Relaxed structures: P21 HfZrO4(001) [ferroelectric hafnia (100)] on P42/mnm MnF2(100)

2 cells of HfZrO4(001) on 3 of MnF2(100), with [010] along [010]; the film is strained by −2.1% and −4.4% in the plane and +2.5% along its normal. The learned potential PET-MAD placed the film on the substrate, for up to three pairs of terminations. DFT then relaxed up to 6 Å on each side of the interface, with the rest of the substrate held and the rest of the film rigid, and the same atoms of each slab alone.

The interface (48 F, 16 Hf, 24 Mn, 64 O and 16 Zr atoms), relaxed in r2SCAN+rVV10:
168
Lattice="0 4.8354 0 -9.869 0 0 0 0 56" pbc="T T F"
F -6.579 1.47 7.456
F -3.29 1.47 7.456
F 0 1.47 7.456
Mn -8.224 2.418 8.404
Mn -4.935 2.418 8.404
Mn -1.645 2.418 8.404
F -6.579 3.366 9.352
F -3.29 3.366 9.352
F 0 3.366 9.352
F -8.224 0.948 9.874
F -4.935 0.948 9.874
F -1.645 0.948 9.874
Mn -6.579 0 10.822
Mn -3.29 0 10.822
Mn 0 0 10.822
F -8.224 3.887 11.77
F -4.935 3.887 11.77
F -1.645 3.887 11.77
F -6.579 1.47 12.291
F -3.29 1.47 12.291
F 0 1.47 12.291
Mn -8.224 2.418 13.24
Mn -4.935 2.418 13.24
Mn -1.645 2.418 13.24
F -6.579 3.366 14.188
F -3.29 3.366 14.188
F 0 3.366 14.188
F -8.224 0.948 14.709
F -4.935 0.948 14.709
F -1.645 0.948 14.709
Mn -6.579 0 15.657
Mn -3.29 0 15.657
Mn 0 0 15.657
F -8.224 3.887 16.605
F -4.935 3.887 16.605
F -1.645 3.887 16.605
F -6.579 1.47 17.127
F -3.29 1.47 17.127
F 0 1.47 17.127
Mn -8.224 2.418 18.075
Mn -4.935 2.418 18.075
Mn -1.645 2.418 18.075
F -6.579 3.366 19.023
F -3.29 3.366 19.023
F 0 3.366 19.023
F -8.224 0.948 19.545
F -4.935 0.948 19.545
F -1.645 0.948 19.545
Mn -6.579 0 20.493
Mn -3.29 0 20.493
Mn 0 0 20.493
F -8.274 3.792 21.332
F -4.914 3.835 21.361
F -1.622 3.822 21.395
F -0.014 1.383 22.046
F -6.556 1.389 22.062
F -3.313 1.43 22.05
Mn -8.251 2.377 22.869
Mn -1.632 2.385 22.927
Mn -4.901 2.581 22.987
F -6.709 3.619 23.419
F -3.131 3.56 23.706
F -9.859 3.384 23.923
F -4.953 1.09 24.4
F -8.276 0.996 24.513
F -1.618 1.027 24.561
Mn -6.549 4.816 25.05
Mn -3.414 0.049 25.317
F -5.033 3.507 25.393
Mn -0.009 4.788 25.442
F -7.816 3.508 26.022
F -1.826 4.06 26.426
O -4.109 0.098 27.348
O -9.2 0.109 27.378
O -6.731 1.899 27.666
O -1.88 1.917 27.756
Hf -7.829 3.539 28.133
Hf -2.856 3.598 28.271
Hf -5.276 1.071 28.657
Hf -0.401 1.111 28.729
O -6.304 4.221 29.153
O -1.366 4.256 29.305
O -3.942 2.404 29.537
O -8.883 2.46 29.463
O -3.937 4.787 30.027
O -8.882 0.006 30.054
O -6.176 1.738 30.518
O -1.241 1.781 30.58
Zr -5.259 3.565 31.015
Zr -0.306 3.601 31.065
Zr -7.874 1.149 31.383
Zr -2.96 1.149 31.384
O -6.969 4.143 31.893
O -2.023 4.171 31.928
O -4.308 2.375 32.44
O -9.229 2.37 32.45
O -9.249 4.786 32.694
O -4.328 4.784 32.678
O -6.954 1.734 33.243
O -2.019 1.734 33.243
Hf -7.891 3.576 33.735
Hf -2.956 3.576 33.735
Hf -5.23 1.158 34.092
Hf -0.295 1.158 34.092
O -6.17 4.155 34.585
O -1.235 4.155 34.585
O -8.807 2.373 35.169
O -3.873 2.373 35.169
O -8.802 4.789 35.322
O -3.867 4.789 35.322
O -6.153 1.714 35.922
O -1.218 1.714 35.922
Zr -5.233 3.583 36.426
Zr -0.298 3.583 36.426
Zr -7.886 1.166 36.782
Zr -2.951 1.166 36.782
O -6.968 4.129 37.284
O -2.034 4.129 37.284
O -9.251 2.372 37.886
O -4.316 2.372 37.886
O -9.248 4.79 38.037
O -4.314 4.79 38.037
O -6.952 1.734 38.624
O -2.018 1.734 38.624
Hf -7.89 3.576 39.116
Hf -2.955 3.576 39.116
Hf -5.229 1.158 39.473
Hf -0.294 1.158 39.473
O -6.168 4.155 39.966
O -1.234 4.155 39.966
O -8.806 2.373 40.55
O -3.872 2.373 40.55
O -8.801 4.789 40.703
O -3.866 4.789 40.703
O -6.152 1.714 41.303
O -1.217 1.714 41.303
Zr -5.232 3.583 41.806
Zr -0.297 3.583 41.806
Zr -7.885 1.166 42.163
Zr -2.95 1.166 42.163
O -6.967 4.129 42.665
O -2.033 4.129 42.665
O -9.251 2.359 43.223
O -4.316 2.359 43.223
O -9.232 4.778 43.486
O -4.298 4.778 43.486
O -6.92 1.781 43.973
O -1.986 1.781 43.973
Hf -7.883 3.545 44.516
Hf -2.948 3.545 44.516
Hf -5.253 1.14 44.857
Hf -0.319 1.14 44.857
O -6.271 4.272 45.442
O -1.337 4.272 45.442
O -8.856 2.343 45.831
O -3.921 2.343 45.831
O -8.888 4.761 46.299
O -3.954 4.761 46.299
O -6.273 1.908 46.63
O -1.338 1.908 46.63
Zr -5.268 3.495 47.313
Zr -0.334 3.495 47.313
Zr -7.833 1.13 47.518
Zr -2.898 1.13 47.518
O -6.63 4.548 48.311
O -1.696 4.548 48.311
O -9.014 2.367 48.502
O -4.079 2.367 48.502

The strained slab of P21 HfZrO4(001) [ferroelectric hafnia (100)] alone (16 Hf, 64 O and 16 Zr atoms), relaxed in r2SCAN+rVV10:
96
Lattice="0 4.8354 0 -9.869 0 0 0 0 34.56" pbc="T T F"
O -8.937 0.549 6.737
O -4.003 0.548 6.737
O -6.537 2.717 6.946
O -1.603 2.717 6.946
Hf -7.746 4.138 7.683
Hf -2.812 4.138 7.683
Hf -5.181 1.654 7.918
Hf -0.246 1.654 7.918
O -6.225 0.095 8.59
O -1.291 0.095 8.59
O -8.796 2.943 8.879
O -3.862 2.943 8.879
O -8.787 0.521 9.383
O -3.852 0.521 9.383
O -6.14 2.401 9.799
O -1.205 2.401 9.799
Zr -5.178 4.154 10.371
Zr -0.243 4.154 10.371
Zr -7.793 1.725 10.704
Zr -2.858 1.725 10.704
O -6.872 4.75 11.249
O -1.938 4.75 11.249
O -9.154 2.942 11.764
O -4.219 2.942 11.764
O -9.173 0.522 12.018
O -4.239 0.522 12.018
O -6.87 2.311 12.569
O -1.936 2.311 12.569
Hf -7.808 4.153 13.06
Hf -2.873 4.153 13.06
Hf -5.147 1.734 13.417
Hf -0.212 1.734 13.417
O -6.086 4.731 13.91
O -1.152 4.731 13.91
O -8.724 2.95 14.494
O -3.79 2.95 14.494
O -8.719 0.531 14.647
O -3.784 0.531 14.647
O -6.07 2.291 15.247
O -1.135 2.291 15.247
Zr -5.15 4.16 15.751
Zr -0.215 4.16 15.751
Zr -7.803 1.743 16.107
Zr -2.868 1.743 16.107
O -6.885 4.706 16.609
O -1.95 4.706 16.609
O -9.168 2.949 17.211
O -4.233 2.949 17.211
O -9.165 0.531 17.362
O -4.231 0.531 17.362
O -6.869 2.311 17.949
O -1.935 2.311 17.949
Hf -7.807 4.153 18.441
Hf -2.872 4.153 18.441
Hf -5.146 1.734 18.798
Hf -0.211 1.734 18.798
O -6.085 4.731 19.291
O -1.151 4.731 19.291
O -8.723 2.95 19.875
O -3.789 2.95 19.875
O -8.718 0.531 20.028
O -3.783 0.531 20.028
O -6.069 2.291 20.628
O -1.134 2.291 20.628
Zr -5.149 4.16 21.131
Zr -0.214 4.16 21.131
Zr -7.801 1.743 21.488
Zr -2.867 1.743 21.488
O -6.884 4.706 21.99
O -1.949 4.706 21.99
O -9.167 2.936 22.548
O -4.233 2.936 22.548
O -9.149 0.52 22.811
O -4.215 0.52 22.811
O -6.837 2.357 23.298
O -1.903 2.357 23.298
Hf -7.8 4.122 23.841
Hf -2.865 4.122 23.841
Hf -5.17 1.717 24.182
Hf -0.235 1.717 24.182
O -6.188 0.014 24.767
O -1.254 0.014 24.767
O -8.773 2.92 25.156
O -3.838 2.92 25.156
O -8.805 0.502 25.624
O -3.87 0.502 25.624
O -6.19 2.485 25.955
O -1.255 2.485 25.955
Zr -5.185 4.072 26.638
Zr -0.251 4.072 26.638
Zr -7.75 1.707 26.843
Zr -2.815 1.707 26.843
O -6.547 0.289 27.636
O -1.612 0.289 27.636
O -8.931 2.944 27.827
O -3.996 2.944 27.827

The interface (48 F, 16 Hf, 24 Mn, 64 O and 16 Zr atoms), relaxed in r2SCAN+rVV10:
168
Lattice="0 4.8354 0 -9.869 0 0 0 0 56" pbc="T T F"
F -6.579 1.47 7.47
F -3.29 1.47 7.47
F 0 1.47 7.47
Mn -8.224 2.418 8.418
Mn -4.935 2.418 8.418
Mn -1.645 2.418 8.418
F -6.579 3.366 9.366
F -3.29 3.366 9.366
F 0 3.366 9.366
F -8.224 0.948 9.888
F -4.935 0.948 9.888
F -1.645 0.948 9.888
Mn -6.579 0 10.836
Mn -3.29 0 10.836
Mn 0 0 10.836
F -8.224 3.887 11.784
F -4.935 3.887 11.784
F -1.645 3.887 11.784
F -6.579 1.47 12.305
F -3.29 1.47 12.305
F 0 1.47 12.305
Mn -8.224 2.418 13.253
Mn -4.935 2.418 13.253
Mn -1.645 2.418 13.253
F -6.579 3.366 14.201
F -3.29 3.366 14.201
F 0 3.366 14.201
F -8.224 0.948 14.723
F -4.935 0.948 14.723
F -1.645 0.948 14.723
Mn -6.579 0 15.671
Mn -3.29 0 15.671
Mn 0 0 15.671
F -8.224 3.887 16.619
F -4.935 3.887 16.619
F -1.645 3.887 16.619
F -6.579 1.47 17.141
F -3.29 1.47 17.141
F 0 1.47 17.141
Mn -8.224 2.418 18.089
Mn -4.935 2.418 18.089
Mn -1.645 2.418 18.089
F -6.579 3.366 19.037
F -3.29 3.366 19.037
F 0 3.366 19.037
F -8.224 0.948 19.558
F -4.935 0.948 19.558
F -1.645 0.948 19.558
Mn -6.579 0 20.506
Mn -3.29 0 20.506
Mn 0 0 20.506
F -8.243 3.834 21.373
F -4.89 3.799 21.36
F -1.667 3.827 21.414
F -9.858 1.431 22.061
F -6.601 1.391 22.069
F -3.276 1.397 22.061
Mn -4.909 2.379 22.893
Mn -1.658 2.403 22.951
Mn -8.26 2.554 22.976
F -6.472 3.591 23.468
F -0.137 3.566 23.724
F -3.301 3.4 23.957
F -8.198 1.089 24.42
F -4.9 1.005 24.531
F -1.668 1.037 24.574
Mn -6.62 4.8 25.086
Mn -9.744 0.056 25.343
F -8.138 3.509 25.487
Mn -3.283 4.806 25.464
F -5.335 3.56 26.084
F -1.466 4.1 26.455
O -9.035 0.179 27.38
O -3.92 0.163 27.41
O -6.332 1.922 27.758
O -1.349 1.963 27.818
Zr -5.307 3.641 28.23
Zr -0.414 3.689 28.338
Zr -7.868 1.168 28.702
Zr -2.875 1.203 28.771
O -6.9 4.261 29.211
O -1.954 4.303 29.352
O -9.216 2.475 29.644
O -4.273 2.522 29.587
O -9.23 0.027 30.08
O -4.3 0.066 30.088
O -6.954 1.836 30.576
O -2.021 1.87 30.634
Hf -7.908 3.633 31.063
Hf -2.991 3.666 31.104
Hf -5.277 1.213 31.43
Hf -0.323 1.214 31.434
O -6.213 4.242 31.934
O -1.287 4.262 31.966
O -3.932 2.446 32.472
O -8.851 2.451 32.467
O -8.83 0.024 32.707
O -3.906 0.025 32.717
O -6.19 1.791 33.279
O -1.256 1.791 33.279
Zr -5.27 3.66 33.782
Zr -0.336 3.66 33.782
Zr -7.923 1.243 34.138
Zr -2.989 1.243 34.138
O -7.005 4.206 34.641
O -2.071 4.206 34.641
O -9.288 2.449 35.243
O -4.354 2.449 35.243
O -9.286 0.031 35.394
O -4.351 0.031 35.394
O -6.99 1.81 35.981
O -2.055 1.81 35.981
Hf -7.927 3.653 36.472
Hf -2.993 3.653 36.472
Hf -5.266 1.234 36.829
Hf -0.332 1.234 36.829
O -6.206 4.231 37.322
O -1.271 4.231 37.322
O -8.844 2.449 37.906
O -3.909 2.449 37.906
O -8.838 0.03 38.059
O -3.904 0.03 38.059
O -6.189 1.791 38.659
O -1.254 1.791 38.659
Zr -5.269 3.66 39.163
Zr -0.334 3.66 39.163
Zr -7.922 1.243 39.519
Zr -2.987 1.243 39.519
O -7.004 4.206 40.021
O -2.07 4.206 40.021
O -9.287 2.449 40.623
O -4.353 2.449 40.623
O -9.284 0.031 40.774
O -4.35 0.031 40.774
O -6.989 1.81 41.361
O -2.054 1.81 41.361
Hf -7.926 3.653 41.853
Hf -2.991 3.653 41.853
Hf -5.265 1.234 42.21
Hf -0.33 1.234 42.21
O -6.205 4.231 42.703
O -1.27 4.231 42.703
O -8.839 2.44 43.251
O -3.904 2.44 43.251
O -8.851 0.023 43.504
O -3.917 0.023 43.504
O -6.207 1.843 44.016
O -1.272 1.843 44.016
Zr -5.278 3.64 44.568
Zr -0.343 3.64 44.568
Zr -7.897 1.235 44.896
Zr -2.963 1.235 44.896
O -6.92 4.334 45.483
O -1.985 4.334 45.483
O -9.216 2.44 45.889
O -4.282 2.44 45.889
O -9.208 0.021 46.384
O -4.273 0.021 46.384
O -6.85 2.011 46.684
O -1.916 2.011 46.684
Hf -7.892 3.572 47.351
Hf -2.957 3.572 47.351
Hf -5.328 1.211 47.587
Hf -0.393 1.211 47.587
O -6.541 4.64 48.341
O -1.607 4.64 48.341
O -9.074 2.464 48.536
O -4.139 2.464 48.536

The strained slab of P21 HfZrO4(001) [ferroelectric hafnia (100)] alone (16 Hf, 64 O and 16 Zr atoms), relaxed in r2SCAN+rVV10:
96
Lattice="0 4.8354 0 -9.869 0 0 0 0 34.56" pbc="T T F"
O -9.166 0.598 6.738
O -4.231 0.597 6.738
O -6.605 2.755 6.936
O -1.671 2.756 6.936
Zr -5.42 4.198 7.707
Zr -0.486 4.198 7.707
Zr -7.984 1.722 7.921
Zr -3.049 1.722 7.921
O -6.973 0.137 8.607
O -2.039 0.137 8.607
O -9.292 3.002 8.928
O -4.358 3.002 8.928
O -9.327 0.58 9.405
O -4.392 0.58 9.405
O -6.987 2.491 9.804
O -2.052 2.492 9.803
Hf -7.993 4.21 10.375
Hf -3.059 4.21 10.375
Hf -5.368 1.779 10.72
Hf -0.433 1.779 10.719
O -6.323 0.005 11.257
O -1.388 0.005 11.257
O -8.948 3.009 11.747
O -4.013 3.009 11.747
O -8.929 0.587 12.014
O -3.994 0.588 12.014
O -6.282 2.36 12.569
O -1.347 2.36 12.569
Zr -5.362 4.228 13.072
Zr -0.427 4.228 13.072
Zr -8.015 1.812 13.428
Zr -3.08 1.812 13.428
O -7.097 4.775 13.931
O -2.163 4.775 13.931
O -9.38 3.018 14.533
O -4.446 3.018 14.533
O -9.377 0.6 14.684
O -4.443 0.6 14.684
O -7.082 2.379 15.271
O -2.147 2.379 15.271
Hf -8.019 4.221 15.762
Hf -3.084 4.221 15.762
Hf -5.358 1.803 16.119
Hf -0.424 1.803 16.119
O -6.298 4.8 16.612
O -1.363 4.8 16.612
O -8.936 3.018 17.196
O -4.001 3.018 17.196
O -8.93 0.599 17.349
O -3.996 0.599 17.349
O -6.281 2.36 17.95
O -1.346 2.36 17.95
Zr -5.361 4.228 18.453
Zr -0.426 4.228 18.453
Zr -8.014 1.812 18.809
Zr -3.079 1.812 18.809
O -7.096 4.775 19.311
O -2.162 4.775 19.311
O -9.379 3.018 19.914
O -4.444 3.018 19.914
O -9.376 0.6 20.064
O -4.442 0.6 20.064
O -7.081 2.379 20.651
O -2.146 2.379 20.651
Hf -8.018 4.221 21.143
Hf -3.083 4.221 21.143
Hf -5.357 1.803 21.5
Hf -0.422 1.803 21.5
O -6.297 4.8 21.993
O -1.362 4.8 21.993
O -8.931 3.009 22.541
O -3.996 3.009 22.541
O -8.943 0.592 22.794
O -4.009 0.592 22.794
O -6.299 2.412 23.306
O -1.364 2.412 23.306
Zr -5.37 4.209 23.858
Zr -0.435 4.209 23.858
Zr -7.989 1.804 24.186
Zr -3.055 1.804 24.186
O -7.012 0.067 24.773
O -2.077 0.067 24.773
O -9.308 3.009 25.179
O -4.374 3.009 25.179
O -9.3 0.59 25.674
O -4.365 0.59 25.674
O -6.942 2.58 25.974
O -2.008 2.58 25.974
Hf -7.984 4.141 26.642
Hf -3.049 4.141 26.642
Hf -5.42 1.78 26.877
Hf -0.485 1.78 26.877
O -6.633 0.374 27.631
O -1.699 0.374 27.631
O -9.166 3.033 27.826
O -4.231 3.033 27.826
